Relaxed structures: amorphous Zr37La31Al25Nb7 oxide

A learned potential made each cell by melting and quenching, and DFT then relaxed it at 0 K.

A cell of the glass, with its volume free (Al9La11Nb2O63Zr14), relaxed in r2SCAN+rVV10:
99
Lattice="11.0428 0 0 0 11.0428 0 0 0 11.0428" pbc="T T T"
O 7.594 9.03 0.186
O 1.572 1.88 0.403
O 2.774 7.993 0.38
O 4.262 2.167 0.622
O 1.809 4.505 0.647
O 2.821 10.617 0.596
O 6.67 4.255 0.835
O 9.005 2.731 0.903
Zr 1.456 6.617 0.9
O 0.11 8.106 1.201
O 4.094 4.771 1.329
Zr 8.67 4.802 1.261
Al 3.901 9.052 1.292
O 5.36 10.117 1.353
Zr 10.633 1.511 1.633
Nb 5.537 5.884 1.562
La 6.432 2.145 1.887
O 10.503 5.366 1.908
Zr 2.897 3.082 2.006
O 4.868 7.629 2.015
O 0.486 10.798 2.071
O 7.442 6.295 2.287
Al 2.207 10.795 2.288
La 7.193 8.774 2.526
O 0.678 2.882 2.604
O 3.076 9.405 2.891
O 2.791 1.183 3.043
O 1.739 6.583 2.963
O 4.695 2.827 3.181
O 9.091 9.818 3.186
O 8.216 4.014 3.374
O 6.822 0.496 3.539
O 9.494 1.439 3.605
Zr 0.516 4.942 3.561
O 5.236 5.507 3.583
La 0.068 8.665 3.569
O 2.44 4.122 3.844
Al 8.43 0.079 4.152
La 3.719 7.371 4.264
O 5.568 9.023 4.392
La 4.672 0.185 4.458
Al 9.068 2.948 4.486
Zr 7.165 5.615 4.466
O 1.285 10.403 4.712
Zr 4.256 3.952 4.85
O 10.744 6.362 4.752
O 8.071 7.499 4.755
La 1.238 1.649 4.879
O 10.666 3.585 4.964
O 6.182 3.946 5.415
O 3.805 2.13 5.633
O 8.047 10.333 5.697
O 5.934 6.709 5.799
O 2.147 8.025 5.912
O 8.398 2.463 6.031
O 10.488 8.763 6.01
O 8.351 5.161 6.141
O 3.694 5.545 6.1
Zr 6.61 8.66 6.107
Zr 9.503 6.902 6.246
O 10.743 0.609 6.637
Zr 1.32 9.709 6.663
O 5.398 10.348 6.741
O 2.914 11.037 6.889
O 1.628 2.737 7.034
Zr 7.05 3.598 7.21
Zr 9.418 10.253 7.244
La 10.406 3.125 7.336
Al 5 6.184 7.293
O 8.233 8.216 7.46
Zr 3.365 1.918 7.662
O 5.205 7.992 7.688
O 10.453 5.819 7.787
La 1.943 6.543 7.788
O 5.261 2.794 7.938
O 6.363 5.326 8.155
Nb 4.28 9.804 8.2
O 2.645 8.877 8.384
O 0.045 9.566 8.373
O 3.802 5.772 8.643
O 8.359 3 8.745
O 8.421 0.01 8.752
O 3.715 0.449 9.222
O 2.823 2.869 9.482
La 7.209 7.475 9.54
O 11.026 3.863 9.608
Al 10.423 5.554 9.557
O 5.504 9.6 9.632
La 4.87 4.215 9.934
Zr 8.605 1.471 10.048
O 0.713 6.615 9.973
Al 1.42 3.366 10.435
O 8.937 5.766 10.483
La 0.696 9.563 10.609
O 10.284 0.655 10.811
Al 3.16 1.137 10.763
O 5.646 6.421 10.799
O 6.937 0.888 10.966
Al 6.372 10.272 10.975

A cell of the glass, with its volume free (Al9La12Nb3O65Zr13), relaxed in r2SCAN+rVV10:
102
Lattice="11.1559 0 0 0 11.1559 0 0 0 11.1559" pbc="T T T"
La 8.81 11.067 0.021
O 1.265 2.21 0.066
Al 11.037 5.429 0.346
Zr 0.754 8.22 0.375
La 7.682 7.601 0.46
O 5.87 2.916 0.596
La 3.458 3.208 0.55
Al 9.059 3.209 0.627
O 6.099 5.825 0.645
O 2.678 8.676 0.556
O 10.048 6.877 0.67
O 0.363 10.697 0.883
La 4.074 7.045 1.345
O 9.74 1.78 1.423
O 5.614 8.938 1.662
O 4.337 1.003 1.767
Zr 0.52 1.408 1.79
O 8.429 9.388 1.782
Al 5.935 1.785 1.942
O 8.426 4.134 1.967
O 0.374 4.979 2.002
O 7.244 0.625 2.076
O 4.34 4.781 2.403
O 0.558 8.123 2.407
Zr 6.543 4.81 2.462
O 2.187 2.661 2.601
Zr 6.828 9.964 2.868
O 7.477 6.607 2.951
La 9.819 6.781 3.126
O 1.386 0.283 3.306
O 6.368 2.85 3.264
Zr 3.473 0.482 3.605
Zr 1.056 4.043 3.607
O 3.003 9.645 3.613
O 10.931 2.47 3.675
La 8.564 2.079 3.787
O 4.306 7.035 3.901
Zr 0.74 9.488 3.858
O 10.184 11.121 3.906
O 5.334 11.065 4.124
Al 4.182 5.134 4.16
O 2.428 5.342 4.447
O 5.955 5.146 4.594
Al 3.477 8.355 4.692
O 10.23 8.511 4.652
O 7.522 9.367 4.687
O 11.001 5.509 4.766
O 1.789 7.966 5.093
Zr 0.573 1.144 5.21
O 4.077 3.58 5.226
O 2.724 1.119 5.364
Al 1.319 6.313 5.373
La 6.534 7.301 5.389
Zr 9.296 10.237 5.516
O 7.854 0.67 5.689
O 1.17 3.148 5.757
O 0.675 10.32 5.819
O 8.285 3.333 5.946
O 4.494 8.766 6.044
O 10.136 1.037 6.402
La 5.846 10.944 6.475
Nb 2.917 2.891 6.596
La 6.1 3.822 6.633
O 8.162 6.5 6.753
Al 8.707 1.93 7.03
O 1.1 6.27 7.07
La 10.053 5.077 7.162
O 4.387 1.746 7.282
O 9.421 9.365 7.318
O 6.693 8.774 7.527
La 0.603 8.645 7.572
O 3.252 4.378 7.668
O 5.231 6.341 7.757
O 7.17 1.657 8.031
O 1.926 1.883 8.153
O 9.747 2.933 8.15
Zr 4.635 8.334 8.166
Nb 8.403 7.949 8.319
O 10.109 7.109 8.442
O 4.383 10.426 8.426
O 2.717 7.753 8.497
Al 3.403 0.888 8.688
O 0.78 4.459 8.872
Zr 2.275 5.761 8.872
O 6.095 3.87 9.035
Zr 0.18 2.607 9.344
O 7.575 6.528 9.472
O 10.624 0.707 9.703
Zr 5.697 5.727 9.667
Nb 6.401 2.02 9.83
O 8.387 9.035 9.9
O 0.356 9.241 9.852
O 2.437 11.1 9.898
O 4.395 1.714 9.965
O 5.147 7.93 10.124
Al 0.786 10.892 10.313
O 6.521 0.216 10.447
O 3.73 5.3 10.358
O 8.107 2.331 10.606
O 10.279 4.006 10.837
O 1.244 6.335 10.784
La 4.39 10.308 11.001

A cell of the glass, with its volume free (Al9La11Nb2O63Zr14), relaxed in r2SCAN+rVV10:
99
Lattice="11.0139 0 0 0 11.0139 0 0 0 11.0139" pbc="T T T"
O 4.236 6.823 0.112
Al 6.658 9.228 0.062
O 5.197 4.164 0.235
Zr 5.199 1.882 0.308
Zr 9.621 9.65 0.258
Zr 1.46 1.399 0.561
O 10.562 5.857 0.567
O 7.747 10.533 0.671
O 3.282 2.313 0.804
Nb 5.765 5.923 0.829
Al 3.08 8.029 0.769
O 10.439 0.427 1.023
O 0.916 3.337 1.177
O 9.169 7.808 1.223
O 6.393 7.906 1.226
O 0.293 9.006 1.22
O 6.991 2.309 1.359
O 9.371 3.29 1.369
O 7.662 5.511 1.376
O 5.17 0.292 1.588
La 2.849 4.553 1.744
O 2.062 10.927 1.83
O 2.101 6.949 1.854
Zr 0.021 7.166 2.116
O 3.73 8.771 2.233
Al 10.735 3.29 2.57
Zr 7.701 3.795 2.598
O 5.291 5.575 2.639
Zr 0.289 10.494 2.805
La 7.253 0.484 2.981
Zr 3.831 10.716 3.008
O 0.413 1.764 3.165
La 7.69 7.663 3.194
O 9.373 9.797 3.182
O 0.436 4.813 3.388
Al 2.715 7.974 3.509
O 9.814 6.798 3.656
O 0.984 8.507 3.689
O 9.344 3.493 3.794
O 3.062 1.309 3.893
O 6.73 2.662 4.011
O 3.64 4.124 4.094
O 5.412 0.021 4.293
Al 9.774 5.18 4.348
O 7.857 5.382 4.394
Al 4.645 5.633 4.393
O 3.142 6.567 4.428
Al 1.469 1.547 4.588
O 3.179 9.329 4.718
O 5.828 7.077 4.782
O 0.839 10.923 4.761
O 8.668 0.686 4.886
Al 9.12 10.031 4.949
O 7.614 9.138 5.129
La 4.637 2.339 5.263
La 1.68 4.914 5.604
O 1.786 2.637 5.893
Zr 1.257 9.143 5.891
O 10.279 4.687 5.953
O 5.417 4.881 5.951
Nb 6.999 6.133 6.047
La 5.313 9.398 6.046
La 8.417 2.538 6.05
O 10.238 9.465 6.173
O 8.738 6.842 6.499
O 1.229 7.262 6.612
O 6.093 2.276 7.147
O 4.386 0.139 7.334
O 7.695 4.69 7.321
O 6.397 7.462 7.443
O 1.604 10.282 7.584
O 9.806 1.684 7.698
Zr 9.675 5.449 7.772
La 8.552 8.953 7.815
O 3.793 8.501 7.876
O 6.964 10.586 7.879
Al 5.845 0.879 8.276
O 0.543 4.891 8.356
Zr 0.275 0.664 8.464
O 4.07 5.815 8.518
La 5.784 4.146 8.601
La 1.877 6.869 8.848
O 9.871 7.079 9.027
Zr 5.105 7.448 9.012
Zr 3.388 10.277 8.989
O 10.057 10.402 9.413
O 4.624 0.808 9.7
O 6.632 2.13 9.668
O 9.178 4.573 9.678
O 1.93 0.498 9.831
O 0.132 2.217 9.984
O 6.652 6.138 9.99
O 5.24 9.254 10.044
O 8.023 8.511 10.132
O 2.521 8.713 10.284
Zr 0.248 4.303 10.381
La 8.739 1.937 10.589
O 1.995 5.173 10.573
Zr 8.725 6.487 10.684

A cell of the glass, with its volume free (Al10La11Nb3O65Zr13), relaxed in r2SCAN+rVV10:
102
Lattice="11.1477 0 0 0 11.1477 0 0 0 11.1477" pbc="T T T"
Zr 7.554 0.058 0.011
Al 1.381 3.412 0.134
Zr 1.595 7.207 0.146
La 2.074 10.779 0.112
O 8.537 1.88 0.485
O 1.472 5.103 0.622
Zr 9.139 6.081 0.731
O 0.592 8.895 0.738
O 3.624 8.891 0.669
O 9.277 4.117 0.785
O 5.781 3.707 0.866
O 6.055 10.002 0.851
O 9.099 10.332 0.861
O 3.682 1.046 1.446
O 6.291 1.346 1.503
O 1.127 2.397 1.522
O 7.403 5.595 1.837
Zr 7.525 3.205 1.882
La 10.324 0.828 1.973
O 4.842 6.681 2.151
O 2.164 7.32 2.164
Al 3.781 8.069 2.212
O 10.022 6.924 2.341
O 1.338 10.926 2.508
Zr 5.089 11.116 2.621
La 1.791 5.079 3.031
Zr 2.269 1.542 3.079
O 8.692 1.954 3.082
O 3.239 3.393 3.172
La 0.491 8.822 3.298
O 4.124 9.352 3.359
Zr 6.398 6.426 3.497
O 6.783 3.307 3.9
O 10.797 4.754 3.948
Al 9.8 6.193 3.933
O 6.475 8.224 4.033
O 9.788 10.473 4.013
O 3.949 0.948 4.096
O 6.453 11.015 4.052
O 0.631 1.955 4.323
O 8.206 5.755 4.465
Zr 7.612 1.371 4.694
O 2.216 6.8 4.839
O 10.396 7.485 4.922
O 5.7 5.295 5.058
La 4.399 3.173 5.159
Al 7.523 4.355 5.293
Zr 5.142 9.213 5.336
Zr 11.009 3.365 5.466
O 1.992 4.17 5.509
O 0.636 9.792 5.606
O 8.889 3.242 5.654
Nb 9.9 10.31 5.875
O 6.198 1.93 6.105
O 8.764 0.662 6.233
Nb 2.083 5.894 6.407
O 5.45 7.572 6.426
O 8.932 8.862 6.511
O 3.403 9.789 6.479
O 0.144 5.732 6.581
Al 10.087 7.356 6.67
O 6.096 10.206 6.764
Al 5.59 5.843 6.85
O 7.04 4.638 7.038
O 4.007 5.032 7.064
O 0.08 2.842 7.411
Zr 1.53 9.47 7.435
O 3.529 2.408 7.47
O 2.71 7.412 7.496
O 8.92 6.506 7.75
O 10.726 10.71 7.745
La 4.381 0.222 7.886
La 7.616 2.271 7.917
O 0.019 8.084 7.867
La 7.047 8.506 8.061
O 1.979 0.103 8.447
O 1.913 4.911 8.502
Nb 3.439 3.814 8.635
Al 7.722 5.535 8.622
O 6.082 6.263 8.579
Zr 0.155 1.257 8.703
La 10.83 5.171 8.791
Al 3.425 7.762 9.065
O 9.327 1.573 9.21
O 8.582 4.107 9.299
O 4.89 8.755 9.301
O 5.067 3.854 9.538
O 1.993 8.71 9.619
O 7.916 9.978 9.602
O 6.341 1.424 9.83
La 10.198 9.271 10.051
O 0.012 3.134 10.187
O 4.235 0.058 10.254
O 3.404 6.517 10.297
O 7.88 6.531 10.338
O 2.825 2.83 10.35
O 0.061 0.285 10.534
Al 9.379 2.923 10.467
O 10.753 6.752 10.627
Al 4.841 9.647 10.807
Zr 4.902 2.096 11.115
La 5.583 5.841 11.059

A cell of the glass, with its volume free (Al8La11Nb3O62Zr13), relaxed in r2SCAN+rVV10:
97
Lattice="10.8545 0 0 0 10.8545 0 0 0 10.8545" pbc="T T T"
Zr 8.281 2.579 0.011
La 4.983 0.584 0.174
O 9.422 4.441 0.392
La 0.227 7.572 0.39
O 7.471 0.764 0.458
O 6.902 6.685 0.523
O 10.217 2.012 0.734
O 6.791 3.726 0.753
Al 0.253 3.818 0.76
O 3.474 9.866 0.846
O 1.009 5.471 0.887
La 4.706 7.63 0.957
Al 7.984 10.022 1.016
Al 3.525 3.276 1.445
O 1.706 2.961 1.607
O 3.731 5.003 1.573
Zr 0.353 0.252 1.675
O 6.506 9.436 1.785
La 8.069 5.415 2.123
O 9.634 7.119 2.206
O 0.517 9.149 2.221
O 4.488 2.098 2.342
O 2.614 7.658 2.264
O 9.116 10.449 2.337
O 2.104 0.407 2.75
La 2.124 5.648 3.142
Al 0.95 2.735 3.246
O 7.935 2.853 3.221
O 10.842 4.199 3.235
O 10.712 1.384 3.428
O 5.443 7.317 3.438
Zr 2.353 9.232 3.441
Zr 8.566 1.079 3.643
Zr 9.991 8.333 3.74
O 4.3 10.018 3.745
Zr 6.256 9.215 3.836
Zr 3.742 1.161 3.938
O 2.392 2.865 4.186
O 6.827 0.341 4.412
O 8.118 8.48 4.386
O 8.309 5.214 4.607
O 4.042 4.922 4.705
O 0.607 9.509 4.73
La 6.292 3.699 4.846
O 10.602 6.755 4.871
O 2.749 7.673 4.887
Zr 10.203 4.663 5.202
Zr 4.568 6.847 5.249
O 2.413 0.332 5.333
O 9.353 0.252 5.396
Nb 0.39 0.661 5.573
O 4.392 2.171 5.641
O 10.806 2.517 5.692
O 1.468 4.904 5.771
O 5.849 8.457 5.818
Nb 2.9 3.711 6.081
O 6.06 5.58 6.31
La 8.018 7.035 6.405
O 7.436 2.777 6.571
La 7.501 0.406 6.928
La 1.258 7.772 6.915
O 9.544 4.999 7.079
O 9.839 8.36 7.087
Zr 3.332 0.576 7.245
O 0.838 0.134 7.252
O 2.238 2.416 7.29
O 4.055 7.072 7.338
O 5.256 10.845 7.341
O 3.893 4.507 7.448
O 3.074 9.402 7.737
Al 5.177 5.76 7.895
Zr 5.217 8.804 7.904
O 7.538 9.219 8.051
Al 7.696 3.401 8.153
O 6.36 7.088 8.424
O 9.384 0.172 8.544
O 0.801 6.111 8.622
Nb 9.421 9.192 8.792
O 7.69 4.943 8.948
O 9.195 2.875 8.967
Zr 10.007 5.041 9.035
La 0.505 1.547 9.119
O 0.511 8.886 9.138
O 3.109 0.667 9.26
O 6.574 2.566 9.29
O 9.142 6.947 9.477
O 5.057 5.262 9.614
Al 7.403 6.507 9.734
O 0.718 3.741 9.842
La 2.623 5.208 9.812
O 4.954 9.275 9.805
Zr 2.579 9.546 9.874
Al 5.621 3.756 10.28
O 2.711 7.536 10.301
O 4.107 2.926 10.679
O 9.025 9.22 10.735
O 1.04 10.766 10.74

A cell of the glass, with its volume free (Al9La11Nb2O61Zr13), relaxed in r2SCAN+rVV10:
96
Lattice="10.9697 0 0 0 10.9697 0 0 0 10.9697" pbc="T T T"
O 5.894 2.327 0.013
O 0.652 3.611 0.102
O 9.642 5.627 0.1
O 9.102 8.448 0.105
O 3.799 0.136 0.424
La 9.235 3.493 0.496
Al 4.907 3.711 0.49
O 3.138 3.243 0.635
O 1.653 8.998 0.631
La 8.975 10.679 0.788
O 1.206 6.04 0.891
La 3.299 7.284 0.929
O 6.59 9.784 0.951
O 1.144 0.461 1.404
O 5.779 6.799 1.739
La 10.361 7.227 1.899
Zr 1.659 4.089 1.969
O 5.326 3.772 2.217
La 4.188 1.341 2.34
O 3.15 5.47 2.497
O 10.303 9.5 2.466
Nb 1.345 9.847 2.484
O 10.523 3.446 2.561
Al 6.871 9.688 2.721
O 8.146 10.94 2.931
O 1.514 7.912 2.955
O 2.393 2.602 3.145
Zr 5.154 5.575 3.137
O 3.082 10.233 3.11
O 9.068 5.915 3.465
O 0.86 5.401 3.557
O 7.808 8.396 3.557
O 4.135 7.539 3.659
O 5.629 10.43 3.688
Al 10.259 4.701 3.76
O 0.734 10.53 4.256
Zr 2.378 6.561 4.376
Zr 9.327 10.148 4.441
Al 7.937 6.858 4.477
La 0.818 1.838 4.655
O 6.515 5.818 4.665
Zr 4.262 9.284 4.729
O 7.071 2.527 4.788
O 3.913 5.267 4.992
O 9.58 1.064 5.238
O 10.225 3.95 5.299
O 2.499 8.472 5.471
O 10.552 8.767 5.462
O 3.892 0.105 5.737
La 6.181 0.702 5.924
Al 1.144 9.664 5.89
Zr 8.535 2.881 5.966
O 7.963 9.989 5.99
O 8.549 7.187 6.104
O 1.838 3.205 6.3
Zr 5.442 4.685 6.256
O 1.009 6.072 6.276
O 5.4 8.707 6.43
O 1.09 0.357 6.645
O 5.047 2.834 6.7
O 7.497 4.443 6.873
Nb 0.495 4.235 7.025
Zr 10.5 7.466 7.07
Zr 7.302 8.507 7.34
O 7.864 1.613 7.439
O 10.26 2.805 7.478
O 1.088 8.793 7.478
La 3.234 1.459 7.588
O 4.665 5.786 7.726
La 10.079 0.513 7.911
O 9.974 5.504 7.995
La 3.251 8.009 7.999
O 9.315 8.934 8.109
Al 8.221 5.243 8.264
O 7.429 6.771 8.539
O 5.493 0.786 8.644
O 1.254 4.213 8.755
O 3.258 10.19 9.007
O 3.596 3.418 9.113
O 6.811 9.389 9.092
Zr 6.933 2.203 9.244
Al 3.994 5.121 9.199
O 0.15 7.442 9.289
O 1.618 1.504 9.473
O 7.82 4.056 9.525
O 2.66 6.252 9.596
Al 10.099 8.756 9.672
Zr 0.517 5.663 10.023
O 10.785 10.349 9.958
Al 2.1 3.081 10.064
Zr 5.16 10.265 10.056
O 8.553 1.454 10.183
O 4.653 8.277 10.17
Zr 1.889 10.755 10.507
O 5.05 5.23 10.599
La 6.839 7.359 10.729
